Relaxed structures from a DFT study of these cases:
- (tert-butyl)phosphine adsorbed on amorphous SiO2 with 4.1 OH per nm²
- the reaction PH2(tBu) → C4H10P* + H* (by P-H scission, with the H going to the surface's O, opening one of the surface's Si-O bonds; PH2(tBu) = (tert-butyl)phosphine) on amorphous SiO2 with 4.1 OH per nm²
- the reaction O-H* + PH2(tBu) → O-PH(tBu)* + H2 (PH2(tBu) = (tert-butyl)phosphine) on amorphous SiO2 with 4.1 OH per nm²
- the reaction O-H* + PH2(tBu) → O-PH2* + isobutane (PH2(tBu) = (tert-butyl)phosphine) on amorphous SiO2 with 4.1 OH per nm²

They can include metastable forms and reference structures, such as a clean host or a free molecule. Learned potentials proposed many of the starting structures, and made any amorphous part.

A slab (C4H23O60PSi29), relaxed in r2SCAN+rVV10 with the first 34 atoms held:
117
Lattice="12.0481 0 0 -0.1842 12.0409 0 0 0 30" pbc="T T F"
H 6.495 8.504 6
H 1.397 2.37 6.221
H 5.891 4.253 6.189
H 11.44 11.547 6.236
O 0.269 11.59 6.618
O 0.771 2.226 6.933
O 8.161 3.645 7.092
H 10.634 4.226 7.212
Si 6.606 3.958 7.436
Si 6.571 8.685 7.449
Si 0.771 0.764 7.654
O 7.192 10.182 7.744
H 2.94 4.14 7.884
Si 9.444 3.98 8.027
O 5.941 2.668 8.148
O 7.549 7.546 8.092
O 5.076 8.57 8.086
O 2.237 0.405 8.21
O 6.488 5.182 8.481
O 9.145 0.083 8.704
O 11.695 0.874 8.784
O 9.067 5.368 8.81
O 3.884 10.753 8.875
O 9.703 2.679 8.951
Si 7.654 6.183 8.968
Si 7.948 10.878 9
Si 3.326 0.06 9.346
Si 10.2 1.178 9.301
Si 4.285 9.267 9.312
O 8.806 9.659 9.647
O 2.968 8.441 9.835
O 6.863 11.426 10.101
O 5.329 9.28 10.562
O 2.308 11.819 10.685
Si 3.013 4.293 9.33
O 3.007 5.889 9.466
O 4.472 1.164 9.662
Si 5.366 2.516 9.67
O 4.383 3.747 9.989
O 1.805 3.584 10.149
O 7.317 6.419 10.535
Si 2.849 7.022 10.575
O 6.53 2.628 10.808
O 10.35 1.091 10.902
Si 9.195 9.469 11.215
O 1.405 6.799 11.279
O 11.729 3.269 11.549
O 10.684 9.988 11.492
O 4.132 7.03 11.58
Si 1.295 3.31 11.664
O 8.996 7.957 11.714
Si 7.108 11.49 11.704
O 9.048 3.176 11.784
Si 10.455 2.354 11.919
Si 4.96 8.403 11.912
O 7.966 0.862 12.026
Si 7.611 2.434 12.006
Si 7.652 7.079 11.966
Si 2.008 0.283 12.139
O 8.179 10.361 12.105
O 1.953 1.918 12.219
O 0.329 11.788 12.36
O 6.406 7.997 12.493
O 1.683 4.578 12.629
Si 1.166 6.126 12.741
O 5.866 11.329 12.729
O 3.969 9.263 12.85
Si 11.437 10.565 12.798
O 7.932 6.04 13.165
O 11.7 6.168 13.328
O 0.259 9.315 13.334
O 2.755 11.626 13.274
O 10.736 1.811 13.407
O 7.131 2.752 13.519
O 1.966 7.16 13.724
O 10.379 11.202 13.874
Si 3.364 10.277 13.958
H 3.958 3.105 14.273
Si 1.173 8.449 14.363
Si 5.948 11.279 14.381
Si 10.301 0.676 14.463
H 3.606 4.822 14.537
H 7.991 10.371 14.465
Si 8.242 6.443 14.725
O 9.688 7.205 14.737
O 8.738 0.901 14.781
Si 11.181 6.612 14.829
Si 7.396 1.84 14.865
O 2.285 9.491 14.886
O 7.119 10.253 14.861
O 4.563 10.691 14.941
O 6.226 0.731 14.959
C 4.028 3.925 14.994
H 1.632 2.14 15.12
H 6.992 8.283 15.149
H 5.088 4.114 15.184
O 7.092 7.348 15.38
O 0.132 7.776 15.409
O 8.398 5.089 15.614
O 11.223 0.915 15.773
H 11.878 4.701 15.825
O 11.107 5.324 15.808
H 9.327 4.931 15.876
P 1.526 3.268 15.967
H 7.638 3.686 16.05
O 7.367 2.751 16.174
H 3.888 1.469 16.278
C 3.335 3.577 16.314
H 10.984 0.479 16.592
H 2.989 5.666 16.846
C 3.975 2.336 16.936
H 1.199 2.53 17.13
H 5.04 2.515 17.106
C 3.432 4.764 17.275
H 4.484 4.974 17.487
H 3.509 2.089 17.892
H 2.935 4.555 18.226

A slab (C4H23O60PSi29), relaxed in r2SCAN+rVV10 with the first 34 atoms held:
117
Lattice="12.0481 0 0 -0.1842 12.0409 0 0 0 30" pbc="T T F"
H 6.495 8.504 6
H 1.397 2.37 6.221
H 5.891 4.253 6.189
H 11.44 11.547 6.236
O 0.269 11.59 6.618
O 0.771 2.226 6.933
O 8.161 3.645 7.092
H 10.634 4.226 7.212
Si 6.606 3.958 7.436
Si 6.571 8.685 7.449
Si 0.771 0.764 7.654
O 7.192 10.182 7.744
H 2.94 4.14 7.884
Si 9.444 3.98 8.027
O 5.941 2.668 8.148
O 7.549 7.546 8.092
O 5.076 8.57 8.086
O 2.237 0.405 8.21
O 6.488 5.182 8.481
O 9.145 0.083 8.704
O 11.695 0.874 8.784
O 9.067 5.368 8.81
O 3.884 10.753 8.875
O 9.703 2.679 8.951
Si 7.654 6.183 8.968
Si 7.948 10.878 9
Si 3.326 0.06 9.346
Si 10.2 1.178 9.301
Si 4.285 9.267 9.312
O 8.806 9.659 9.647
O 2.968 8.441 9.835
O 6.863 11.426 10.101
O 5.329 9.28 10.562
O 2.308 11.819 10.685
Si 3.011 4.293 9.331
O 3.006 5.888 9.467
O 4.472 1.164 9.662
Si 5.365 2.516 9.669
O 4.381 3.745 9.989
O 1.802 3.585 10.152
O 7.318 6.42 10.535
Si 2.85 7.022 10.575
O 6.532 2.629 10.804
O 10.348 1.089 10.902
Si 9.199 9.47 11.213
O 1.407 6.796 11.282
O 10.689 9.986 11.488
O 11.729 3.262 11.561
O 4.134 7.03 11.58
Si 1.296 3.309 11.668
O 8.997 7.958 11.713
Si 7.109 11.489 11.704
O 9.048 3.173 11.789
Si 10.453 2.346 11.927
Si 4.96 8.404 11.912
O 7.96 0.863 12.034
Si 7.609 2.437 12.006
Si 7.652 7.082 11.965
Si 2.012 0.282 12.14
O 8.186 10.364 12.104
O 1.959 1.917 12.221
O 0.335 11.787 12.362
O 6.407 8.001 12.492
O 1.685 4.576 12.636
Si 1.169 6.125 12.744
O 5.867 11.321 12.728
O 3.967 9.262 12.85
Si 11.441 10.563 12.796
O 7.931 6.044 13.165
O 11.703 6.162 13.331
O 0.261 9.312 13.333
O 2.761 11.626 13.275
O 10.728 1.798 13.414
O 7.116 2.763 13.513
O 1.966 7.159 13.728
O 10.381 11.201 13.866
Si 3.366 10.276 13.96
H 3.947 3.285 14.309
Si 1.174 8.45 14.366
Si 5.951 11.278 14.38
Si 10.29 0.658 14.474
H 8.002 10.378 14.488
H 3.54 4.954 14.747
Si 8.239 6.452 14.724
O 9.689 7.206 14.736
O 8.736 0.937 14.793
Si 11.181 6.612 14.829
O 6.222 0.734 14.949
Si 7.381 1.855 14.86
O 2.285 9.492 14.887
O 7.124 10.259 14.868
O 4.567 10.687 14.941
H 1.621 2.149 15.028
C 3.978 4.024 15.115
H 6.999 8.3 15.154
H 5.029 4.219 15.35
O 7.093 7.361 15.377
O 0.134 7.771 15.41
O 8.389 5.098 15.616
O 11.182 0.746 15.82
H 11.871 4.696 15.829
O 11.103 5.323 15.81
H 9.317 4.944 15.882
P 1.479 3.206 15.956
H 7.61 3.704 16.044
H 3.885 1.443 16.115
O 7.342 2.767 16.17
C 3.271 3.517 16.374
H 10.856 1.293 16.538
C 3.929 2.23 16.87
H 1.146 2.371 17.051
H 4.983 2.415 17.092
H 2.856 5.525 17.128
C 3.313 4.592 17.464
H 4.354 4.802 17.725
H 3.444 1.862 17.777
H 2.801 4.264 18.371

A slab (C4H23O60PSi29), relaxed in r2SCAN+rVV10 with the first 34 atoms held:
117
Lattice="12.0481 0 0 -0.1842 12.0409 0 0 0 30" pbc="T T F"
H 6.495 8.504 6
H 1.397 2.37 6.221
H 5.891 4.253 6.189
H 11.44 11.547 6.236
O 0.269 11.59 6.618
O 0.771 2.226 6.933
O 8.161 3.645 7.092
H 10.634 4.226 7.212
Si 6.606 3.958 7.436
Si 6.571 8.685 7.449
Si 0.771 0.764 7.654
O 7.192 10.182 7.744
H 2.94 4.14 7.884
Si 9.444 3.98 8.027
O 5.941 2.668 8.148
O 7.549 7.546 8.092
O 5.076 8.57 8.086
O 2.237 0.405 8.21
O 6.488 5.182 8.481
O 9.145 0.083 8.704
O 11.695 0.874 8.784
O 9.067 5.368 8.81
O 3.884 10.753 8.875
O 9.703 2.679 8.951
Si 7.654 6.183 8.968
Si 7.948 10.878 9
Si 3.326 0.06 9.346
Si 10.2 1.178 9.301
Si 4.285 9.267 9.312
O 8.806 9.659 9.647
O 2.968 8.441 9.835
O 6.863 11.426 10.101
O 5.329 9.28 10.562
O 2.308 11.819 10.685
Si 3.011 4.292 9.331
O 3.007 5.888 9.465
O 4.472 1.163 9.662
Si 5.365 2.515 9.668
O 4.38 3.744 9.99
O 1.801 3.584 10.15
O 7.318 6.419 10.535
Si 2.85 7.021 10.573
O 6.532 2.629 10.803
O 10.349 1.089 10.902
Si 9.197 9.47 11.214
O 1.405 6.796 11.277
O 10.687 9.986 11.491
O 11.729 3.262 11.562
O 4.133 7.03 11.579
Si 1.296 3.307 11.667
O 8.997 7.958 11.714
Si 7.108 11.49 11.705
O 9.048 3.174 11.791
Si 10.453 2.347 11.927
Si 4.96 8.402 11.912
O 7.962 0.863 12.032
Si 7.608 2.436 12.005
Si 7.652 7.081 11.965
Si 2.011 0.28 12.14
O 8.183 10.363 12.104
O 1.958 1.916 12.221
O 0.333 11.784 12.362
O 6.406 7.999 12.492
O 1.687 4.576 12.631
Si 1.169 6.125 12.74
O 5.867 11.325 12.73
O 3.968 9.261 12.85
Si 11.438 10.563 12.798
O 7.931 6.044 13.166
O 11.702 6.161 13.325
O 0.255 9.309 13.338
O 2.759 11.624 13.274
O 10.727 1.799 13.415
O 7.114 2.761 13.512
O 1.966 7.158 13.723
O 10.381 11.202 13.87
Si 3.365 10.274 13.96
H 3.992 3.245 14.336
Si 1.172 8.446 14.366
Si 5.947 11.281 14.383
Si 10.287 0.659 14.475
H 8.001 10.391 14.504
H 3.533 4.925 14.66
Si 8.24 6.454 14.724
O 9.691 7.203 14.737
O 8.731 0.932 14.79
Si 11.182 6.605 14.825
Si 7.378 1.855 14.861
O 2.284 9.489 14.886
O 7.119 10.26 14.87
O 4.564 10.687 14.942
O 6.216 0.737 14.954
H 1.68 2.112 15.052
C 3.987 4.032 15.094
H 7.003 8.304 15.152
H 5.027 4.269 15.336
O 7.094 7.365 15.375
O 0.137 7.761 15.411
O 8.387 5.101 15.62
O 11.176 0.753 15.823
H 11.864 4.672 15.798
O 11.105 5.309 15.798
P 1.492 3.198 15.939
H 9.316 4.942 15.879
H 7.611 3.707 16.04
O 7.346 2.77 16.168
H 3.951 1.519 16.257
C 3.268 3.585 16.369
H 10.845 1.297 16.54
C 3.953 2.354 16.96
H 2.776 5.623 16.98
H 1.169 2.393 17.059
H 4.996 2.587 17.19
C 3.254 4.729 17.386
H 4.281 4.989 17.654
H 3.461 2.03 17.879
H 2.731 4.446 18.303

A slab (C4H23O60PSi29), relaxed in r2SCAN+rVV10 with the first 34 atoms held:
117
Lattice="12.0481 0 0 -0.1842 12.0409 0 0 0 30" pbc="T T F"
H 6.495 8.504 6
H 1.397 2.37 6.221
H 5.891 4.253 6.189
H 11.44 11.547 6.236
O 0.269 11.59 6.618
O 0.771 2.226 6.933
O 8.161 3.645 7.092
H 10.634 4.226 7.212
Si 6.606 3.958 7.436
Si 6.571 8.685 7.449
Si 0.771 0.764 7.654
O 7.192 10.182 7.744
H 2.94 4.14 7.884
Si 9.444 3.98 8.027
O 5.941 2.668 8.148
O 7.549 7.546 8.092
O 5.076 8.57 8.086
O 2.237 0.405 8.21
O 6.488 5.182 8.481
O 9.145 0.083 8.704
O 11.695 0.874 8.784
O 9.067 5.368 8.81
O 3.884 10.753 8.875
O 9.703 2.679 8.951
Si 7.654 6.183 8.968
Si 7.948 10.878 9
Si 3.326 0.06 9.346
Si 10.2 1.178 9.301
Si 4.285 9.267 9.312
O 8.806 9.659 9.647
O 2.968 8.441 9.835
O 6.863 11.426 10.101
O 5.329 9.28 10.562
O 2.308 11.819 10.685
Si 3.016 4.299 9.329
O 3.022 5.895 9.458
O 4.472 1.163 9.66
Si 5.365 2.514 9.669
O 4.382 3.745 9.99
O 1.803 3.606 10.154
O 7.317 6.418 10.535
Si 2.854 7.02 10.573
O 6.529 2.623 10.808
O 10.35 1.094 10.902
Si 9.196 9.47 11.215
O 1.411 6.781 11.279
O 11.726 3.278 11.547
O 10.684 9.987 11.501
O 4.135 7.032 11.581
Si 1.293 3.314 11.665
O 8.998 7.956 11.712
Si 7.109 11.491 11.705
O 9.044 3.181 11.777
Si 10.452 2.361 11.916
Si 4.962 8.404 11.913
O 7.966 0.863 12.038
Si 7.61 2.436 12.006
Si 7.653 7.08 11.964
Si 2.007 0.281 12.138
O 8.181 10.362 12.103
O 1.946 1.916 12.204
O 0.331 11.783 12.365
O 6.409 8 12.491
O 1.684 4.569 12.652
Si 1.173 6.122 12.748
O 5.868 11.33 12.731
Si 11.434 10.566 12.809
O 3.975 9.262 12.854
O 7.929 6.043 13.165
O 11.709 6.158 13.342
O 2.759 11.622 13.266
O 10.728 1.821 13.404
O 0.247 9.312 13.354
O 7.128 2.763 13.517
O 1.97 7.166 13.72
O 10.379 11.213 13.88
Si 3.369 10.28 13.959
Si 1.177 8.45 14.371
Si 5.955 11.285 14.382
Si 10.318 0.681 14.474
H 8.017 10.409 14.527
H 2.141 2.471 14.743
Si 8.242 6.457 14.721
O 9.698 7.198 14.726
O 8.766 0.961 14.819
Si 11.189 6.608 14.84
Si 7.4 1.862 14.869
O 2.29 9.494 14.887
O 7.127 10.265 14.869
O 4.568 10.699 14.94
O 6.241 0.738 14.957
H 3.281 4.747 14.956
H 3.689 1.683 15.076
H 7.015 8.317 15.141
H 4.811 3.932 15.293
O 7.104 7.38 15.37
O 0.151 7.76 15.423
C 2.788 2.096 15.538
O 8.38 5.107 15.621
O 11.26 0.767 15.787
C 3.903 4.332 15.752
O 11.095 5.327 15.83
H 9.298 4.958 15.916
H 2.268 1.279 16.046
H 7.582 3.717 16.051
O 7.321 2.779 16.172
H 11.912 4.891 16.177
H 11.16 1.526 16.365
H 4.2 5.145 16.419
C 3.185 3.21 16.509
H 4.998 2.255 17.176
P 1.604 3.917 17.2
C 4.079 2.653 17.615
H 1.229 2.857 18.066
H 3.582 1.848 18.159
H 2.121 4.74 18.231
H 4.361 3.429 18.329

A slab (C4H23O60PSi29), relaxed in r2SCAN+rVV10 with the first 34 atoms held:
117
Lattice="12.0481 0 0 -0.1842 12.0409 0 0 0 30" pbc="T T F"
H 6.495 8.504 6
H 1.397 2.37 6.221
H 5.891 4.253 6.189
H 11.44 11.547 6.236
O 0.269 11.59 6.618
O 0.771 2.226 6.933
O 8.161 3.645 7.092
H 10.634 4.226 7.212
Si 6.606 3.958 7.436
Si 6.571 8.685 7.449
Si 0.771 0.764 7.654
O 7.192 10.182 7.744
H 2.94 4.14 7.884
Si 9.444 3.98 8.027
O 5.941 2.668 8.148
O 7.549 7.546 8.092
O 5.076 8.57 8.086
O 2.237 0.405 8.21
O 6.488 5.182 8.481
O 9.145 0.083 8.704
O 11.695 0.874 8.784
O 9.067 5.368 8.81
O 3.884 10.753 8.875
O 9.703 2.679 8.951
Si 7.654 6.183 8.968
Si 7.948 10.878 9
Si 3.326 0.06 9.346
Si 10.2 1.178 9.301
Si 4.285 9.267 9.312
O 8.806 9.659 9.647
O 2.968 8.441 9.835
O 6.863 11.426 10.101
O 5.329 9.28 10.562
O 2.308 11.819 10.685
Si 3.011 4.293 9.331
O 3.007 5.888 9.466
O 4.472 1.164 9.662
Si 5.365 2.516 9.669
O 4.38 3.745 9.989
O 1.802 3.585 10.15
O 7.318 6.419 10.535
Si 2.85 7.022 10.575
O 6.53 2.629 10.806
O 10.346 1.087 10.902
Si 9.198 9.47 11.214
O 1.406 6.798 11.28
O 10.688 9.986 11.489
O 11.728 3.26 11.558
O 4.133 7.03 11.58
Si 1.294 3.307 11.666
O 8.997 7.958 11.713
Si 7.108 11.489 11.705
O 9.048 3.173 11.788
Si 10.453 2.346 11.926
Si 4.96 8.403 11.912
O 7.959 0.863 12.034
Si 7.608 2.436 12.007
Si 7.652 7.081 11.965
Si 2.011 0.281 12.14
O 8.184 10.364 12.104
O 1.957 1.917 12.219
O 0.334 11.785 12.36
O 6.407 8 12.491
O 1.683 4.576 12.632
Si 1.167 6.125 12.742
O 5.866 11.323 12.73
Si 11.441 10.561 12.796
O 3.969 9.262 12.851
O 7.931 6.044 13.166
O 11.7 6.165 13.327
O 0.26 9.309 13.333
O 2.759 11.625 13.274
O 10.728 1.798 13.413
O 7.12 2.762 13.516
O 1.966 7.156 13.727
O 10.386 11.2 13.87
Si 3.365 10.276 13.96
H 4.003 3.219 14.297
Si 1.174 8.447 14.366
Si 5.948 11.28 14.382
Si 10.293 0.658 14.474
H 8.003 10.39 14.511
H 3.57 4.907 14.621
Si 8.237 6.454 14.724
O 9.688 7.206 14.737
O 8.736 0.927 14.791
Si 11.179 6.611 14.827
Si 7.385 1.852 14.861
O 2.286 9.489 14.887
O 7.118 10.258 14.87
O 4.564 10.69 14.942
O 6.221 0.736 14.951
H 1.664 2.125 15.032
C 4.01 4.007 15.055
H 6.998 8.303 15.15
H 5.054 4.229 15.295
O 7.09 7.365 15.374
O 0.135 7.768 15.41
O 8.385 5.102 15.621
O 11.185 0.757 15.82
H 11.867 4.687 15.801
O 11.103 5.317 15.802
P 1.5 3.218 15.916
H 9.314 4.944 15.88
H 7.616 3.702 16.043
H 3.916 1.493 16.221
O 7.357 2.763 16.171
C 3.287 3.575 16.333
H 10.848 1.291 16.541
C 3.95 2.33 16.921
H 2.853 5.629 16.935
H 1.173 2.424 17.042
H 5.002 2.536 17.136
C 3.3 4.721 17.348
H 4.334 4.95 17.621
H 3.462 2.022 17.848
H 2.763 4.457 18.262

A slab (C4H23O60PSi29), relaxed in r2SCAN+rVV10 with the first 34 atoms held:
117
Lattice="12.0481 0 0 -0.1842 12.0409 0 0 0 30" pbc="T T F"
H 6.495 8.504 6
H 1.397 2.37 6.221
H 5.891 4.253 6.189
H 11.44 11.547 6.236
O 0.269 11.59 6.618
O 0.771 2.226 6.933
O 8.161 3.645 7.092
H 10.634 4.226 7.212
Si 6.606 3.958 7.436
Si 6.571 8.685 7.449
Si 0.771 0.764 7.654
O 7.192 10.182 7.744
H 2.94 4.14 7.884
Si 9.444 3.98 8.027
O 5.941 2.668 8.148
O 7.549 7.546 8.092
O 5.076 8.57 8.086
O 2.237 0.405 8.21
O 6.488 5.182 8.481
O 9.145 0.083 8.704
O 11.695 0.874 8.784
O 9.067 5.368 8.81
O 3.884 10.753 8.875
O 9.703 2.679 8.951
Si 7.654 6.183 8.968
Si 7.948 10.878 9
Si 3.326 0.06 9.346
Si 10.2 1.178 9.301
Si 4.285 9.267 9.312
O 8.806 9.659 9.647
O 2.968 8.441 9.835
O 6.863 11.426 10.101
O 5.329 9.28 10.562
O 2.308 11.819 10.685
Si 3.018 4.299 9.329
O 3.022 5.895 9.459
O 4.472 1.164 9.661
Si 5.366 2.514 9.67
O 4.384 3.745 9.989
O 1.805 3.605 10.154
O 7.316 6.419 10.534
Si 2.853 7.02 10.573
O 6.529 2.623 10.811
O 10.353 1.096 10.902
Si 9.194 9.468 11.215
O 1.411 6.784 11.278
O 11.726 3.282 11.542
O 10.681 9.989 11.497
O 4.134 7.032 11.582
Si 1.292 3.317 11.664
O 8.996 7.955 11.712
Si 7.109 11.492 11.704
O 9.045 3.18 11.781
Si 10.455 2.363 11.914
Si 4.962 8.404 11.913
O 7.973 0.861 12.029
Si 7.612 2.433 12.008
Si 7.651 7.078 11.965
Si 2.005 0.284 12.137
O 8.177 10.358 12.105
O 1.944 1.918 12.205
O 0.328 11.787 12.36
O 6.408 7.999 12.493
O 1.681 4.572 12.651
Si 1.17 6.125 12.746
O 5.868 11.336 12.731
Si 11.434 10.568 12.803
O 3.974 9.264 12.854
O 7.928 6.037 13.163
O 11.705 6.17 13.335
O 0.253 9.317 13.343
O 2.754 11.623 13.267
O 10.74 1.824 13.401
O 7.134 2.748 13.522
O 1.968 7.167 13.72
O 10.379 11.21 13.88
Si 3.367 10.282 13.957
Si 1.175 8.452 14.364
Si 5.954 11.28 14.383
Si 10.323 0.691 14.466
H 7.996 10.373 14.466
Si 8.242 6.444 14.721
O 9.689 7.204 14.722
O 8.764 0.924 14.801
H 2.199 2.442 14.754
H 3.354 4.72 14.841
Si 11.182 6.615 14.835
Si 7.41 1.845 14.872
O 2.285 9.497 14.886
O 7.123 10.251 14.858
O 4.565 10.698 14.94
O 6.244 0.728 14.97
H 3.76 1.694 15.121
H 7 8.29 15.14
H 4.886 3.948 15.263
O 7.098 7.356 15.377
O 0.14 7.775 15.415
C 2.854 2.116 15.564
O 8.395 5.092 15.614
C 3.961 4.363 15.675
O 11.276 0.932 15.753
O 11.093 5.338 15.823
H 9.318 4.937 15.893
H 2.346 1.32 16.114
H 7.614 3.696 16.056
H 11.916 4.887 16.14
O 7.345 2.76 16.176
H 4.232 5.22 16.297
H 11.164 0.369 16.52
C 3.237 3.28 16.48
P 1.651 4.02 17.126
H 5.043 2.358 17.215
C 4.123 2.784 17.622
H 1.251 2.991 18.013
H 2.172 4.865 18.137
H 3.617 2.015 18.209
H 4.402 3.599 18.293

A slab (C4H21O60PSi29), relaxed in r2SCAN+rVV10 with the first 34 atoms held:
115
Lattice="12.0481 0 0 -0.1842 12.0409 0 0 0 30" pbc="T T F"
H 6.495 8.504 6
H 1.397 2.37 6.221
H 5.891 4.253 6.189
H 11.44 11.547 6.236
O 0.269 11.59 6.618
O 0.771 2.226 6.933
O 8.161 3.645 7.092
H 10.634 4.226 7.212
Si 6.606 3.958 7.436
Si 6.571 8.685 7.449
Si 0.771 0.764 7.654
O 7.192 10.182 7.744
H 2.94 4.14 7.884
Si 9.444 3.98 8.027
O 5.941 2.668 8.148
O 7.549 7.546 8.092
O 5.076 8.57 8.086
O 2.237 0.405 8.21
O 6.488 5.182 8.481
O 9.145 0.083 8.704
O 11.695 0.874 8.784
O 9.067 5.368 8.81
O 3.884 10.753 8.875
O 9.703 2.679 8.951
Si 7.654 6.183 8.968
Si 7.948 10.878 9
Si 3.326 0.06 9.346
Si 10.2 1.178 9.301
Si 4.285 9.267 9.312
O 8.806 9.659 9.647
O 2.968 8.441 9.835
O 6.863 11.426 10.101
O 5.329 9.28 10.562
O 2.308 11.819 10.685
Si 3.02 4.299 9.327
O 3.016 5.895 9.456
O 4.468 1.166 9.659
Si 5.364 2.515 9.67
O 4.388 3.751 9.987
O 1.812 3.593 10.147
O 7.325 6.417 10.537
Si 2.85 7.02 10.572
O 6.518 2.612 10.819
O 10.353 1.102 10.899
Si 9.193 9.477 11.219
O 1.405 6.774 11.275
O 11.73 3.295 11.53
O 10.672 10.011 11.528
O 4.132 7.03 11.578
O 9.029 3.199 11.733
Si 1.3 3.314 11.659
O 9.003 7.961 11.711
Si 7.106 11.497 11.706
Si 10.441 2.393 11.88
Si 4.963 8.4 11.911
O 7.973 0.865 12.044
Si 7.611 2.438 12.009
Si 7.66 7.081 11.967
Si 2.007 0.278 12.14
O 8.171 10.362 12.105
O 1.942 1.913 12.207
O 0.331 11.786 12.39
O 6.409 7.995 12.488
O 1.704 4.564 12.643
Si 1.182 6.113 12.747
O 5.86 11.338 12.725
Si 11.418 10.583 12.842
O 3.975 9.26 12.851
O 7.95 6.054 13.173
O 2.76 11.621 13.271
O 10.689 1.866 13.373
O 11.725 6.107 13.362
O 0.208 9.322 13.403
O 7.165 2.77 13.527
O 1.964 7.18 13.703
O 10.371 11.258 13.913
Si 3.37 10.273 13.959
Si 1.166 8.443 14.383
Si 5.954 11.293 14.377
Si 10.316 0.744 14.467
H 8.028 10.451 14.552
Si 8.256 6.471 14.732
H 1.283 1.914 14.817
O 9.726 7.185 14.752
O 6.25 0.743 14.947
O 8.782 0.985 14.881
Si 7.398 1.878 14.894
Si 11.206 6.561 14.86
O 2.287 9.489 14.885
O 7.131 10.276 14.86
O 4.571 10.696 14.936
H 7.05 8.356 15.126
O 7.13 7.419 15.361
O 0.165 7.721 15.437
O 8.358 5.122 15.637
O 11.335 0.999 15.707
H 11.616 4.455 15.786
P 0.365 2.246 15.856
H 9.271 4.969 15.946
O 11.1 5.291 15.86
H 2.592 0.234 16.116
H 7.533 3.731 16.081
O 7.271 2.793 16.191
H 3.174 2.66 16.413
H 0.954 11.578 16.855
C 1.949 0.253 16.998
C 1.418 1.661 17.254
C 2.572 2.667 17.325
H 2.216 3.685 17.501
H 2.361 11.961 17.851
H 3.234 2.399 18.153
H 11.785 1.02 18.482
C 0.585 1.703 18.538
H 0.205 2.708 18.738
H 1.205 1.403 19.386

A slab (C4H21O60PSi29), relaxed in r2SCAN+rVV10 with the first 34 atoms held:
115
Lattice="12.0481 0 0 -0.1842 12.0409 0 0 0 30" pbc="T T F"
H 6.495 8.504 6
H 1.397 2.37 6.221
H 5.891 4.253 6.189
H 11.44 11.547 6.236
O 0.269 11.59 6.618
O 0.771 2.226 6.933
O 8.161 3.645 7.092
H 10.634 4.226 7.212
Si 6.606 3.958 7.436
Si 6.571 8.685 7.449
Si 0.771 0.764 7.654
O 7.192 10.182 7.744
H 2.94 4.14 7.884
Si 9.444 3.98 8.027
O 5.941 2.668 8.148
O 7.549 7.546 8.092
O 5.076 8.57 8.086
O 2.237 0.405 8.21
O 6.488 5.182 8.481
O 9.145 0.083 8.704
O 11.695 0.874 8.784
O 9.067 5.368 8.81
O 3.884 10.753 8.875
O 9.703 2.679 8.951
Si 7.654 6.183 8.968
Si 7.948 10.878 9
Si 3.326 0.06 9.346
Si 10.2 1.178 9.301
Si 4.285 9.267 9.312
O 8.806 9.659 9.647
O 2.968 8.441 9.835
O 6.863 11.426 10.101
O 5.329 9.28 10.562
O 2.308 11.819 10.685
Si 3.02 4.299 9.327
O 3.018 5.894 9.455
O 4.468 1.166 9.659
Si 5.365 2.515 9.67
O 4.388 3.75 9.987
O 1.812 3.593 10.148
O 7.324 6.417 10.537
Si 2.85 7.019 10.571
O 6.519 2.613 10.818
O 10.354 1.102 10.899
Si 9.192 9.476 11.22
O 1.406 6.773 11.273
O 11.73 3.295 11.53
O 10.671 10.01 11.527
O 4.132 7.03 11.578
O 9.03 3.199 11.735
Si 1.3 3.314 11.66
O 9.002 7.961 11.711
Si 7.106 11.497 11.706
Si 10.442 2.393 11.881
Si 4.963 8.4 11.911
O 7.975 0.865 12.042
Si 7.611 2.438 12.008
Si 7.659 7.08 11.967
Si 2.007 0.278 12.14
O 8.169 10.361 12.105
O 1.941 1.913 12.208
O 0.331 11.785 12.388
O 6.409 7.995 12.488
O 1.704 4.565 12.643
Si 1.181 6.114 12.745
O 5.86 11.342 12.726
Si 11.418 10.582 12.84
O 3.976 9.261 12.852
O 7.948 6.053 13.174
O 2.759 11.622 13.271
O 10.691 1.865 13.375
O 11.723 6.11 13.357
O 0.207 9.321 13.401
O 7.162 2.768 13.526
O 1.964 7.18 13.701
O 10.37 11.257 13.911
Si 3.369 10.273 13.958
Si 1.165 8.443 14.382
Si 5.952 11.295 14.378
Si 10.314 0.742 14.467
H 8.024 10.449 14.547
Si 8.254 6.471 14.732
O 9.725 7.185 14.752
O 8.779 0.98 14.874
H 1.308 1.864 14.86
Si 7.397 1.877 14.893
Si 11.205 6.561 14.855
O 2.285 9.49 14.883
O 7.129 10.278 14.861
O 4.569 10.698 14.937
O 6.246 0.745 14.951
H 7.048 8.355 15.127
O 7.129 7.419 15.362
O 0.163 7.72 15.434
O 8.359 5.122 15.638
O 11.325 0.993 15.713
H 11.622 4.454 15.776
O 11.1 5.285 15.85
P 0.37 2.226 15.871
H 9.273 4.967 15.941
H 7.539 3.731 16.078
H 2.561 0.174 16.24
O 7.279 2.794 16.189
H 3.178 2.584 16.509
H 0.879 11.56 16.928
C 1.882 0.221 17.093
C 1.372 1.644 17.308
C 2.546 2.625 17.399
H 2.208 3.654 17.542
H 2.251 11.93 17.977
H 3.172 2.362 18.255
H 11.691 1.053 18.495
C 0.5 1.726 18.564
H 0.129 2.74 18.729
H 1.088 1.434 19.438
